Relaxed surfaces of BaPd5Sn3 (Cmcm)

Miller indices refer to the conventional cell with roughly a = 4.2 Å, b = 13.9 Å, c = 13.6 Å. A slab's termination, or an adsorbate's site, needn't be the most stable one. Unless it was free, the lattice is the bulk crystal's, which may come from another functional.

A (010) slab (4 Ba, 20 Pd and 12 Sn atoms), relaxed in r2SCAN:
36
Lattice="4.1838 0 0 0 13.5382 0 0 0 27.9849" pbc="T T F"
Pd 0 7.754 8.036
Pd 0 12.554 8.036
Ba 0 3.385 8.637
Sn 2.092 0.507 8.711
Sn 2.092 6.262 8.711
Sn 0 10.154 9.119
Pd 2.092 8.706 9.942
Pd 2.092 11.602 9.942
Pd 0 0.09 10.53
Pd 0 6.679 10.53
Pd 2.092 1.974 11.122
Pd 2.092 4.795 11.122
Sn 0 3.385 12.115
Sn 2.092 7.257 12.194
Sn 2.092 13.051 12.194
Ba 0 10.154 12.846
Pd 0 0.919 13.221
Pd 0 5.85 13.221
Pd 2.092 7.688 14.764
Pd 2.092 12.619 14.764
Ba 2.092 3.385 15.139
Sn 0 0.488 15.791
Sn 0 6.282 15.791
Sn 2.092 10.154 15.87
Pd 0 8.744 16.863
Pd 0 11.564 16.863
Pd 2.092 6.859 17.455
Pd 2.092 13.448 17.455
Pd 0 1.937 18.043
Pd 0 4.833 18.043
Sn 2.092 3.385 18.866
Sn 0 7.276 19.274
Ba 2.092 10.154 19.348
Sn 0 13.031 19.274
Pd 2.092 0.985 19.949
Pd 2.092 5.784 19.949

A (010) slab with H added as an adsorbate (8 Ba, 1 H, 40 Pd and 24 Sn atoms), relaxed in r2SCAN with the first 48 atoms held:
73
Lattice="8.3676 0 0 0 13.5382 0 0 0 27.9849" pbc="T T F"
Pd 0 7.754 6.786
Pd 4.184 7.754 6.786
Pd 0 12.554 6.786
Pd 4.184 12.554 6.786
Ba 0 3.385 7.387
Ba 4.184 3.385 7.387
Sn 2.092 0.507 7.461
Sn 6.276 0.507 7.461
Sn 2.092 6.262 7.461
Sn 6.276 6.262 7.461
Sn 0 10.154 7.869
Sn 4.184 10.154 7.869
Pd 2.092 8.706 8.692
Pd 6.276 8.706 8.692
Pd 2.092 11.602 8.692
Pd 6.276 11.602 8.692
Pd 0 0.09 9.28
Pd 4.184 0.09 9.28
Pd 0 6.679 9.28
Pd 4.184 6.679 9.28
Pd 2.092 1.974 9.872
Pd 6.276 1.974 9.872
Pd 2.092 4.795 9.872
Pd 6.276 4.795 9.872
Sn 0 3.385 10.865
Sn 4.184 3.385 10.865
Sn 2.092 7.257 10.944
Sn 6.276 7.257 10.944
Sn 2.092 13.051 10.944
Sn 6.276 13.051 10.944
Ba 0 10.154 11.596
Ba 4.184 10.154 11.596
Pd 0 0.919 11.971
Pd 4.184 0.919 11.971
Pd 0 5.85 11.971
Pd 4.184 5.85 11.971
Pd 2.092 7.688 13.514
Pd 6.276 7.688 13.514
Pd 2.092 12.619 13.514
Pd 6.276 12.619 13.514
Ba 2.092 3.385 13.889
Ba 6.276 3.385 13.889
Sn 0 0.488 14.541
Sn 4.184 0.488 14.541
Sn 0 6.282 14.541
Sn 4.184 6.282 14.541
Sn 2.092 10.154 14.62
Sn 6.276 10.154 14.62
Pd 0 8.74 15.616
Pd 4.184 8.753 15.615
Pd 0 11.559 15.61
Pd 4.184 11.565 15.597
Pd 2.092 6.894 16.217
Pd 6.275 6.894 16.217
Pd 2.091 13.432 16.206
Pd 6.277 13.432 16.206
Pd 0 4.77 16.75
Pd 0 1.916 16.806
Pd 4.184 1.904 16.8
Pd 4.184 4.805 16.773
Sn 2.105 3.352 17.63
Sn 6.263 3.352 17.63
Sn 0 7.249 17.998
Sn 4.184 7.232 18.023
Sn 0 13.022 18.022
Sn 4.184 13 18.024
Ba 2.084 10.132 18.106
Ba 6.284 10.132 18.106
Pd 2.098 0.953 18.705
Pd 6.269 0.953 18.705
Pd 2.078 5.764 18.674
Pd 6.29 5.764 18.674
H 0 8.814 19.125

A (010) slab with H added as an adsorbate (8 Ba, 1 H, 40 Pd and 24 Sn atoms), relaxed in r2SCAN with the first 48 atoms held:
73
Lattice="8.3676 0 0 0 13.5382 0 0 0 27.9849" pbc="T T F"
Pd 0 7.754 6.786
Pd 4.184 7.754 6.786
Pd 0 12.554 6.786
Pd 4.184 12.554 6.786
Ba 0 3.385 7.387
Ba 4.184 3.385 7.387
Sn 2.092 0.507 7.461
Sn 6.276 0.507 7.461
Sn 2.092 6.262 7.461
Sn 6.276 6.262 7.461
Sn 0 10.154 7.869
Sn 4.184 10.154 7.869
Pd 2.092 8.706 8.692
Pd 6.276 8.706 8.692
Pd 2.092 11.602 8.692
Pd 6.276 11.602 8.692
Pd 0 0.09 9.28
Pd 4.184 0.09 9.28
Pd 0 6.679 9.28
Pd 4.184 6.679 9.28
Pd 2.092 1.974 9.872
Pd 6.276 1.974 9.872
Pd 2.092 4.795 9.872
Pd 6.276 4.795 9.872
Sn 0 3.385 10.865
Sn 4.184 3.385 10.865
Sn 2.092 7.257 10.944
Sn 6.276 7.257 10.944
Sn 2.092 13.051 10.944
Sn 6.276 13.051 10.944
Ba 0 10.154 11.596
Ba 4.184 10.154 11.596
Pd 0 0.919 11.971
Pd 4.184 0.919 11.971
Pd 0 5.85 11.971
Pd 4.184 5.85 11.971
Pd 2.092 7.688 13.514
Pd 6.276 7.688 13.514
Pd 2.092 12.619 13.514
Pd 6.276 12.619 13.514
Ba 2.092 3.385 13.889
Ba 6.276 3.385 13.889
Sn 0 0.488 14.541
Sn 4.184 0.488 14.541
Sn 0 6.282 14.541
Sn 4.184 6.282 14.541
Sn 2.092 10.154 14.62
Sn 6.276 10.154 14.62
Pd 0.003 8.743 15.616
Pd 4.181 8.743 15.616
Pd 4.189 11.559 15.613
Pd 8.362 11.559 15.613
Pd 2.092 6.833 16.196
Pd 6.276 6.858 16.207
Pd 2.092 13.421 16.207
Pd 6.276 13.451 16.212
Pd 0.029 1.919 16.805
Pd 4.155 1.919 16.805
Pd 4.192 4.801 16.76
Pd 8.359 4.801 16.76
Sn 6.276 3.33 17.585
Sn 2.092 3.411 17.697
Sn 0.009 7.232 18.031
Sn 4.175 7.232 18.031
Sn 4.185 13.007 18.03
Sn 8.366 13.007 18.03
Ba 2.092 10.11 18.107
Ba 6.276 10.118 18.095
Pd 6.276 0.949 18.718
Pd 2.092 0.963 18.693
Pd 6.276 5.738 18.678
Pd 2.092 5.803 18.752
H 2.092 5.389 20.291

A (010) slab with H added as an adsorbate (8 Ba, 1 H, 40 Pd and 24 Sn atoms), relaxed in r2SCAN with the first 48 atoms held:
73
Lattice="8.3676 0 0 0 13.5382 0 0 0 27.9849" pbc="T T F"
Pd 0 7.754 6.786
Pd 4.184 7.754 6.786
Pd 0 12.554 6.786
Pd 4.184 12.554 6.786
Ba 0 3.385 7.387
Ba 4.184 3.385 7.387
Sn 2.092 0.507 7.461
Sn 6.276 0.507 7.461
Sn 2.092 6.262 7.461
Sn 6.276 6.262 7.461
Sn 0 10.154 7.869
Sn 4.184 10.154 7.869
Pd 2.092 8.706 8.692
Pd 6.276 8.706 8.692
Pd 2.092 11.602 8.692
Pd 6.276 11.602 8.692
Pd 0 0.09 9.28
Pd 4.184 0.09 9.28
Pd 0 6.679 9.28
Pd 4.184 6.679 9.28
Pd 2.092 1.974 9.872
Pd 6.276 1.974 9.872
Pd 2.092 4.795 9.872
Pd 6.276 4.795 9.872
Sn 0 3.385 10.865
Sn 4.184 3.385 10.865
Sn 2.092 7.257 10.944
Sn 6.276 7.257 10.944
Sn 2.092 13.051 10.944
Sn 6.276 13.051 10.944
Ba 0 10.154 11.596
Ba 4.184 10.154 11.596
Pd 0 0.919 11.971
Pd 4.184 0.919 11.971
Pd 0 5.85 11.971
Pd 4.184 5.85 11.971
Pd 2.092 7.688 13.514
Pd 6.276 7.688 13.514
Pd 2.092 12.619 13.514
Pd 6.276 12.619 13.514
Ba 2.092 3.385 13.889
Ba 6.276 3.385 13.889
Sn 0 0.488 14.541
Sn 4.184 0.488 14.541
Sn 0 6.282 14.541
Sn 4.184 6.282 14.541
Sn 2.092 10.154 14.62
Sn 6.276 10.154 14.62
Pd 4.189 8.748 15.608
Pd 8.362 8.748 15.608
Pd 0 11.566 15.612
Pd 4.184 11.566 15.612
Pd 2.092 6.886 16.209
Pd 6.276 6.853 16.212
Pd 2.092 13.475 16.213
Pd 6.276 13.473 16.191
Pd 4.212 2.005 16.743
Pd 8.339 2.005 16.743
Pd 0.001 4.894 16.834
Pd 4.183 4.894 16.834
Sn 2.092 3.444 17.634
Sn 6.276 3.471 17.646
Sn 4.189 7.352 18.044
Sn 8.362 7.352 18.044
Sn 0.005 13.1 17.996
Sn 4.179 13.1 17.996
Ba 2.092 10.237 18.1
Ba 6.276 10.225 18.098
Pd 6.276 1.05 18.674
Pd 2.092 1.086 18.704
Pd 2.092 5.876 18.714
Pd 6.276 5.875 18.74
H 2.092 2.536 19.543
